Relaxed structures from a DFT study of the aqueous equilibrium [Ca(HO2)(H2O)6]⁺ ⇌ [Ca(HO2)(OH)(H2O)5] + H⁺; ligand, in any protonation state: peroxide

They can include metastable forms and fragments. Learned potentials proposed many of the starting structures.

A dissolved species (1 Ca, 15 H and 9 O atoms, charge +1, singlet), relaxed in B3LYP-D4 in a continuum of water:
25
pbc="F F F"
Ca 0.066 -0.001 0.092
O -0.693 0.155 -2.345
O -1.86 1.056 -2.354
O -0.796 0.435 2.337
O 1.996 -0.509 -1.321
O -0.504 -2.331 -0.466
O -2.435 -0.042 -0.077
O 1.387 -1.432 1.632
O 1.887 1.443 0.936
O -0.53 2.309 -0.535
H -0.075 0.581 -2.962
H -0.248 0.787 3.054
H -1.663 0.854 2.447
H 1.989 -1.264 -1.929
H 2.903 -0.46 -0.983
H -1.009 -2.517 -1.272
H 0.16 -3.036 -0.413
H -2.861 -0.907 -0.164
H -2.446 0.367 -1.002
H 1.8 -2.239 1.289
H 0.988 -1.696 2.476
H 1.724 2.387 1.083
H 2.434 1.158 1.684
H -1.165 2.04 -1.279
H -1.045 2.86 0.071

A dissolved species (1 Ca, 13 H and 8 O atoms, charge +1, singlet), relaxed in B3LYP-D4 in a continuum of water:
22
pbc="F F F"
Ca -0.248 -0.132 0.009
O 1.513 0.528 -2.452
O 0.223 -0.158 -2.256
O 0.637 2.141 -0.432
O -2.132 1.326 0.497
O -2.261 -1.278 -0.761
O -0.083 -2.431 0.786
O 0.193 0.332 2.352
O 2.181 -0.625 -0.081
H 1.662 0.467 -3.409
H 1.284 2.543 0.167
H 1.133 1.94 -1.254
H -2.964 1.017 0.889
H -2.004 2.223 0.843
H -2.209 -2.153 -1.175
H -2.93 -0.796 -1.272
H -0.828 -2.917 1.172
H 0.702 -2.748 1.259
H 0.949 -0.032 2.838
H 0.017 1.193 2.762
H 2.353 -0.273 -0.981
H 2.81 -0.168 0.497

A dissolved species (1 Ca, 11 H and 7 O atoms, charge +1, singlet), relaxed in B3LYP-D4 in a continuum of water:
19
pbc="F F F"
Ca -0.091 -0.153 -0.292
O -0.509 -2.28 -1.386
O -0.944 -1.103 -2.177
O 0.668 1.503 1.315
O -0.847 1.862 -1.354
O -2.086 -0.258 1.03
O 2.13 0.052 -1.174
O 0.859 -1.617 1.361
H 2.948 -0.039 -0.662
H 0.191 1.848 2.085
H 0.94 -2.581 1.299
H -2.877 0.292 0.924
H -0.758 2.773 -1.036
H 2.378 0.54 -1.974
H -1.342 -2.73 -1.166
H -1.321 1.922 -2.197
H 1.513 1.977 1.298
H -2.151 -0.641 1.918
H 1.299 -1.368 2.188

A dissolved species (1 Ca, 13 H and 8 O atoms, charge +1, singlet), relaxed in B3LYP-D4 in a continuum of water:
22
pbc="F F F"
Ca 0.23 -0.117 0.066
O 2.4 0.41 1.106
O 2.268 -0.993 0.643
O -0.473 0.063 2.425
O -0.227 2.29 0.509
O 1.241 1.129 -1.819
O -0.623 -2.377 0.687
O -2.086 0.214 -0.622
O 0.134 -1.503 -1.987
H -0.164 -2.846 1.401
H 1.832 0.67 -2.435
H 0.473 2.823 0.917
H -0.849 0.884 2.777
H -0.056 -1.133 -2.863
H -2.617 -0.435 -1.108
H 3.043 0.793 0.486
H -1.566 -2.483 0.888
H 1.679 1.974 -1.634
H -2.726 0.767 -0.149
H -0.961 -0.651 2.862
H -0.382 -2.322 -1.938
H -0.568 2.842 -0.212

A dissolved species (1 Ca, 15 H and 9 O atoms, charge +1, singlet), relaxed in B3LYP-D4 in a continuum of water:
25
pbc="F F F"
Ca 0.149 0.062 0.137
O -2.207 -1.835 -1.206
O -1.502 -0.696 -1.757
O 1.639 -1.505 -1.298
O -2.194 0.118 0.941
O -0.271 -2.276 0.257
O -0.103 2.348 1.03
O 0.32 1.569 -1.786
O 2.481 0.765 0.451
O 0.579 -0.258 2.526
H -2.694 0.948 0.918
H 1.43 -1.611 -2.238
H -0.541 2.496 1.883
H 1.059 2.197 -1.821
H -0.117 -0.63 3.089
H -0.37 -2.834 1.039
H 2.668 1.654 0.791
H -1.451 -2.183 -0.531
H 1.031 -2.13 -0.814
H -2.711 -0.511 0.404
H -1.085 -1.057 -2.56
H 3.105 0.635 -0.278
H 0.227 1.241 -2.694
H 0.991 0.437 3.063
H -0.431 3.056 0.454

A dissolved species (1 Ca, 11 H and 7 O atoms, charge +1, singlet), relaxed in B3LYP-D4 in a continuum of water:
19
pbc="F F F"
Ca -0.095 -0.11 -0.241
O -0.519 -2.213 -1.371
O -1.063 -1.031 -2.083
O 0.647 1.49 1.445
O -0.73 1.943 -1.307
O -2.092 -0.155 1.094
O 2.12 0.13 -1.142
O 0.918 -1.581 1.369
H 2.859 -0.447 -0.895
H 0.04 1.999 2.004
H 1.018 -2.543 1.306
H -2.982 -0.158 0.707
H -0.582 2.848 -0.994
H 2.308 0.412 -2.051
H -1.312 -2.708 -1.103
H -1.157 2.03 -2.173
H 1.422 2.061 1.324
H -2.172 -0.647 1.926
H 1.371 -1.321 2.185

A dissolved species (1 Ca, 11 H and 7 O atoms, charge +1, singlet), relaxed in B3LYP-D4 in a continuum of water:
19
pbc="F F F"
Ca -0.056 -0.14 -0.253
O -0.47 -2.25 -1.379
O -0.891 -1.061 -2.158
O 0.824 1.47 1.356
O -0.879 1.899 -1.22
O -2.054 -0.181 1.078
O 2.139 0.055 -1.189
O 0.812 -1.623 1.432
H 2.956 0.276 -0.716
H 0.271 1.883 2.037
H 0.859 -2.59 1.386
H -2.917 0.143 0.777
H -0.788 2.802 -0.879
H 2.355 0.125 -2.132
H -1.307 -2.702 -1.178
H -1.339 1.984 -2.069
H 1.475 2.147 1.114
H -2.251 -0.862 1.74
H 1.262 -1.375 2.254

A dissolved species with 12 outer waters (1 Ca, 37 H and 20 O atoms, charge +1, singlet), relaxed in B3LYP-D4 in a continuum of water:
58
pbc="F F F"
Ca 0.117 -0.13 0.298
O 2.169 0.063 1.68
O 2.078 -1.229 0.98
O -0.746 0.06 2.573
O -0.036 2.371 0.676
O 1.479 1.049 -1.48
O -1.069 -2.351 0.71
O -2.09 0.349 -0.484
O 0.379 -1.566 -1.73
H -1.328 -2.521 1.64
H 2.232 0.442 -1.646
H 0.867 2.748 0.645
H -1.323 0.806 2.825
H -0.345 -1.534 -2.391
H -2.647 -0.426 -0.703
H 3.007 0.461 1.346
H -1.874 -2.406 0.155
H 1.882 1.871 -1.124
H -2.691 1.079 -0.217
H -1.036 -0.737 3.062
H 0.491 -2.509 -1.491
H -0.508 2.802 -0.084
O -3.039 -2.116 -1.312
H -2.674 -1.855 -2.188
H -3.961 -2.368 -1.466
O -3.534 2.564 0.307
H -3.14 2.665 1.207
H -4.495 2.583 0.422
O -1.461 3.466 -1.388
H -2.319 3.225 -0.982
H -1.294 2.791 -2.083
O -1.967 2.597 2.557
H -1.169 2.674 1.975
H -1.899 3.314 3.205
O -1.715 -1.034 -3.502
H -1.393 -0.099 -3.486
H -1.631 -1.331 -4.42
O 1.603 -2.875 2.976
H 1.801 -2.266 2.193
H 1.791 -3.768 2.653
O 0.712 -4.056 -0.458
H 0.038 -3.581 0.085
H 0.259 -4.845 -0.789
O 2.574 3.138 0.014
H 3.364 2.597 0.248
H 2.909 3.986 -0.311
O 3.601 -0.739 -1.134
H 3.989 -1.514 -1.566
H 3.054 -1.078 -0.361
O -1.035 -2.529 3.446
H -1.388 -3.068 4.17
H -0.064 -2.737 3.375
O 4.443 1.211 0.54
H 5.321 1.162 0.946
H 4.415 0.52 -0.165
O -0.61 1.486 -3.215
H -0.302 1.874 -4.048
H 0.209 1.315 -2.687

A dissolved species with 12 outer waters (1 Ca, 39 H and 21 O atoms, charge +1, singlet), relaxed in B3LYP-D4 in a continuum of water:
61
pbc="F F F"
Ca -0.068 -0.111 0.172
O -0.678 0.448 -2.263
O -1.811 1.38 -2.303
O -1.012 0.063 2.465
O 1.874 -0.513 -1.322
O -0.94 -2.284 -0.378
O -2.655 0.092 -0.21
O 1.308 -1.845 1.43
O 1.715 1.286 1.264
O -0.606 2.324 -0.167
H 0.045 0.949 -2.705
H -0.555 0.799 2.943
H -1.957 0.335 2.468
H 1.962 0.209 -1.985
H 2.786 -0.631 -0.955
H -1.713 -2.422 -0.965
H -0.359 -3.068 -0.435
H -3.045 -0.734 -0.561
H -2.52 0.662 -1.031
H 1.426 -2.646 0.87
H 0.789 -2.152 2.213
H 2.055 1.967 0.648
H 2.492 0.795 1.613
H -1.186 2.231 -0.975
H -1.128 2.791 0.526
O -1.959 3.404 1.974
H -2.411 4.261 1.964
H -2.663 2.718 2.07
O -3.28 -2.147 -1.821
H -4.043 -2.741 -1.873
H -3.351 -1.527 -2.595
O 1.891 -2.871 -2.736
H 1.127 -2.918 -3.33
H 1.834 -1.979 -2.312
O -0.383 -2.368 3.523
H -0.715 -1.466 3.291
H -0.007 -2.282 4.412
O -3.521 1.173 2.042
H -4.424 0.962 2.319
H -3.389 0.779 1.136
O 1.675 1.658 -3.004
H 2.139 1.906 -3.817
H 1.845 2.37 -2.339
O 3.549 -0.568 2.145
H 3.899 -0.757 3.028
H 2.767 -1.166 2.008
O 1.262 -3.979 -0.338
H 1.461 -4.919 -0.222
H 1.559 -3.732 -1.251
O 1.843 3.209 -0.782
H 1.995 4.162 -0.703
H 0.883 3.058 -0.569
O 0.25 2.34 3.366
H 0.863 2.117 2.628
H -0.464 2.866 2.947
O -3.273 -0.252 -3.769
H -4.14 0.139 -3.952
H -2.768 0.448 -3.247
O 4.424 -0.894 -0.411
H 4.303 -0.76 0.558
H 5.002 -0.171 -0.698

A dissolved species (1 Ca, 14 H and 9 O atoms, singlet), relaxed in B3LYP-D4 in a continuum of water:
24
pbc="F F F"
Ca 0.029 -0.168 -0.284
O -0.297 1.071 2.729
O 0.527 1.527 1.61
O -0.204 2.259 -0.787
O -0.014 -1.509 1.792
O 2.371 0.023 0.593
O -2.119 0.392 0.815
O -1.739 -0.762 -2.035
O 1.459 -0.118 -2.418
O 0.303 -2.196 -1.415
H -0.133 1.731 3.423
H -1.075 2.622 -1.007
H -0.117 2.336 0.201
H 0.758 -2.056 1.998
H -0.038 -0.819 2.486
H 1.906 0.656 1.215
H 3.026 0.552 0.115
H -2.776 -0.298 0.994
H -1.813 0.698 1.695
H -1.11 -1.542 -2.042
H -1.689 -0.373 -2.921
H 1.202 -1.079 -2.308
H 1.044 0.169 -3.246
H 0.498 -3.117 -1.203

A dissolved species (1 Ca, 12 H and 8 O atoms, singlet), relaxed in B3LYP-D4 in a continuum of water:
21
pbc="F F F"
Ca 0.598 0.175 -0.041
O -1.5 -1.369 -1.848
O -0.404 -0.451 -2.185
O 0.576 2.185 1.381
O 2.64 0.438 -0.744
O 0.447 -2.311 -0.144
O -0.477 2.032 -1.513
O -1.821 -0.031 0.509
O 1.094 -0.58 2.236
H -1.913 -1.559 -2.706
H 1.28 2.341 2.03
H 0.45 3.038 0.938
H 3.496 0.435 -1.185
H 0.206 -2.842 0.631
H -0.308 -2.395 -0.763
H -1.315 2.394 -1.189
H -0.708 1.161 -1.958
H -2.092 -0.543 1.286
H -2.096 -0.567 -0.265
H 0.882 -0.05 3.021
H 0.964 -1.501 2.508

A dissolved species (1 Ca, 8 H and 6 O atoms, singlet), relaxed in B3LYP-D4 in a continuum of water:
15
pbc="F F F"
Ca -0.321 0.156 0.11
O -1.757 0.123 1.863
O -0.87 -1.036 2.136
O 1.146 1.756 1.098
O -1.433 -1.439 -1.448
O 1.719 -0.964 -0.439
O -1.137 1.122 -1.722
H 2.513 -1.007 0.117
H -1.614 1.855 -2.129
H -1.5 -0.557 -1.915
H 1.941 2.125 0.683
H -0.397 -0.78 2.946
H 1.769 -1.738 -1.022
H 0.872 2.411 1.76
H -0.934 -2.024 -2.037

A dissolved species (1 Ca, 12 H and 8 O atoms, singlet), relaxed in B3LYP-D4 in a continuum of water:
21
pbc="F F F"
Ca 0.357 0.526 -0.093
O 2.258 1.693 -0.471
O 1.197 2.606 0.119
O 0.001 0.338 -2.573
O -1.173 -1.441 0.144
O 1.44 -0.503 1.918
O -1.887 1.555 -0.712
O 1.74 -1.416 -1.008
O -1.036 1.184 1.974
H 0.449 -0.451 -2.915
H -0.887 0.311 -2.959
H -2.023 -1.457 -0.323
H -0.83 -2.344 0.065
H 0.917 -0.81 2.675
H 2.116 -1.186 1.787
H -2.537 1.111 -1.278
H -2.332 1.675 0.142
H 1.551 -2.319 -0.71
H 2.7 -1.322 -0.909
H -1.448 0.494 2.517
H -0.574 1.753 2.609

A dissolved species (1 Ca, 12 H and 8 O atoms, singlet), relaxed in B3LYP-D4 in a continuum of water:
21
pbc="F F F"
Ca 0.184 -0.316 -0.628
O 0.287 -0.866 -2.81
O 1.503 -1.423 -2.087
O 2.135 1.207 -0.143
O -0.93 -2.4 0.17
O -0.495 0.489 1.668
O -2.338 -0.114 -0.957
O -0.371 2.069 -1.323
O 1.594 -1.49 1.214
H 2.868 0.838 0.374
H 1.971 2.079 0.248
H -0.514 -2.84 0.927
H -1.884 -2.449 0.336
H -1.353 0.246 2.047
H -0.353 1.408 1.943
H -2.865 0.179 -0.197
H -2.598 0.484 -1.675
H -1.054 2.555 -0.834
H 0.345 2.71 -1.449
H 1.307 -0.963 1.977
H 2.559 -1.403 1.201

A dissolved species (1 Ca, 12 H and 8 O atoms, singlet), relaxed in B3LYP-D4 in a continuum of water:
21
pbc="F F F"
Ca 0.105 -0.118 -0.004
O -2.421 1.494 0.957
O -1.156 1.984 0.378
O 0.43 0.078 -2.362
O 2.002 1.496 -0.082
O 2.199 -0.931 0.776
O -2.223 -0.569 -0.583
O 0.462 -2.567 -0.212
O -0.93 -0.242 2.178
H -2.547 0.228 -0.043
H -1.445 2.525 -0.376
H 0.051 -0.516 -3.029
H 1.228 0.451 -2.769
H 2.392 0.676 0.355
H 2.074 2.21 0.569
H 2.419 -1.081 1.705
H -2.54 -0.434 -1.488
H 0.677 -2.983 -1.06
H 1.329 -2.226 0.169
H -0.477 0.074 2.973
H -1.631 0.45 1.949

A dissolved species (1 Ca, 10 H and 7 O atoms, singlet), relaxed in B3LYP-D4 in a continuum of water:
18
pbc="F F F"
Ca 0.18 0.014 0.032
O 1.21 1.529 -1.564
O 0.99 2.199 -0.262
O -0.35 -2.324 0.906
O -0.126 0.495 2.376
O -1.629 1.769 -0.134
O 1.959 -1.339 0.316
O -0.963 -0.977 -1.836
H -2.141 1.911 -0.944
H 2.692 -1.694 -0.202
H 0.259 -0.063 3.069
H -0.492 -2.463 1.855
H -1.01 -1.936 -1.975
H 0.646 2.025 -2.182
H 0.647 -2.266 0.781
H -0.988 -0.585 -2.723
H -0.797 2.304 -0.238
H -0.089 1.399 2.726

A dissolved species (1 Ca, 12 H and 8 O atoms, singlet), relaxed in B3LYP-D4 in a continuum of water:
21
pbc="F F F"
Ca 0.25 0.288 0.145
O -2.056 -1.81 1.053
O -2.011 -0.339 1.163
O 2.555 -0.531 -0.091
O -1.488 1.726 -0.863
O -0.785 -1.523 -1.193
O 0.445 -1.655 1.678
O 1.161 1.215 -1.932
O 0.797 1.803 1.656
H -0.515 -1.947 1.534
H -2.13 -0.183 2.115
H 2.948 -1.005 0.659
H 3.266 0.037 -0.428
H -2.336 1.742 -0.393
H -1.315 2.648 -1.107
H -1.403 -1.795 -0.438
H -1.357 -1.291 -1.939
H 0.994 -2.411 1.427
H 0.572 1.558 -2.622
H 1.902 0.81 -2.409
H 0.505 2.662 1.985

A dissolved species with 12 outer waters (1 Ca, 36 H and 20 O atoms, singlet), relaxed in B3LYP-D4 in a continuum of water:
57
pbc="F F F"
Ca 0.178 -0.469 -0.975
O -2.23 -1.603 0.923
O -1.4 -0.393 0.929
O 2.36 -1.6 -1.118
O -1.102 1.623 -1.503
O -2.083 -1.234 -1.795
O -0.202 -2.805 -0.288
O 0.847 -0.238 -3.289
O 1.409 1.073 0.233
H -1.032 -2.6 0.219
H -1.059 -0.333 1.862
H 2.816 -1.773 -0.263
H 2.995 -1.121 -1.689
H -2.058 1.573 -1.263
H -0.755 2.367 -0.956
H -2.417 -1.457 -0.891
H -2.671 -0.533 -2.114
H 0.386 -3.247 0.363
H 0.395 0.499 -3.762
H 1.812 -0.068 -3.371
H 0.911 1.885 0.42
O -0.28 3.518 0.33
H -1.179 3.556 0.746
H -0.087 4.42 0.034
O -0.361 -0.336 3.441
H 0.584 -0.203 3.182
H -0.489 -1.31 3.497
O 3.572 0.117 -2.935
H 3.654 0.861 -2.274
H 4.373 0.133 -3.479
O -4.58 -0.512 0.718
H -3.689 -0.975 0.866
H -4.89 -0.253 1.598
O -0.721 1.856 -4.186
H -0.253 2.677 -4.398
H -0.918 1.91 -3.217
O -3.726 1.626 -0.664
H -4.426 1.925 -1.262
H -4.095 0.836 -0.177
O -1.085 -2.992 3.022
H -1.564 -2.568 2.264
H -0.272 -3.368 2.624
O 3.492 1.974 -1.012
H 4.235 1.924 -0.393
H 2.682 1.616 -0.495
O -2.804 3.296 1.328
H -3.339 4.102 1.376
H -3.215 2.754 0.611
O 1.308 -3.903 1.771
H 2.11 -3.323 1.725
H 1.631 -4.814 1.72
O 3.291 -2.079 1.449
H 4.216 -2.196 1.713
H 2.968 -1.248 1.901
O 2.164 0.115 2.45
H 2.721 0.762 2.906
H 1.869 0.556 1.546

A dissolved species with 12 outer waters (1 Ca, 38 H and 21 O atoms, singlet), relaxed in B3LYP-D4 in a continuum of water:
60
pbc="F F F"
Ca 0.275 -0.48 -0.086
O 0.283 1.003 2.8
O 0.727 1.33 1.449
O 0.317 1.557 -1.485
O 0.734 -1.651 2.116
O 2.76 -0.53 -0.134
O -1.772 -0.143 1.259
O -1.521 -0.841 -1.736
O 1.277 -1.725 -3.328
O 0.586 -2.626 -0.953
H 0.023 1.886 3.161
H -0.166 1.587 -2.35
H -0.04 2.31 -0.97
H 1.654 -2.015 2.092
H 0.756 -0.883 2.717
H 3.1 0.3 0.277
H 3.143 -0.542 -1.047
H -2.242 -1.006 1.419
H -1.361 0.142 2.101
H -1.907 -1.733 -1.626
H -2.26 -0.227 -1.932
H 1.018 -2.121 -2.43
H 0.507 -1.2 -3.595
H 1.269 -3.189 -0.566
O -2.898 -2.587 1.464
H -2.574 -2.972 0.614
H -2.308 -2.983 2.147
O 3.556 -0.296 -2.74
H 3.36 0.658 -2.605
H 2.711 -0.715 -3.037
O -3.134 1.979 0.28
H -2.727 1.168 0.685
H -3.909 2.187 0.823
O -1.127 1.679 -3.787
H -1.123 2.567 -4.174
H -2.011 1.585 -3.361
O -3.371 1.156 -2.287
H -3.412 1.523 -1.367
H -4.285 0.982 -2.556
O 3.206 1.918 1.004
H 3.751 2.05 1.792
H 2.256 1.755 1.325
O 3.24 -2.583 1.572
H 3.974 -2.371 2.168
H 3.227 -1.855 0.901
O 2.951 2.335 -1.857
H 1.995 2.108 -1.788
H 3.246 2.295 -0.926
O -0.669 3.336 0.556
H -1.585 2.996 0.469
H -0.148 2.556 0.935
O -0.455 3.606 3.374
H -0.649 3.743 2.42
H -1.309 3.708 3.822
O -1.827 -3.474 -0.915
H -0.818 -3.265 -0.928
H -1.955 -4.304 -1.393
O -0.956 -3.522 3.205
H -1.071 -3.316 4.144
H -0.309 -2.853 2.871
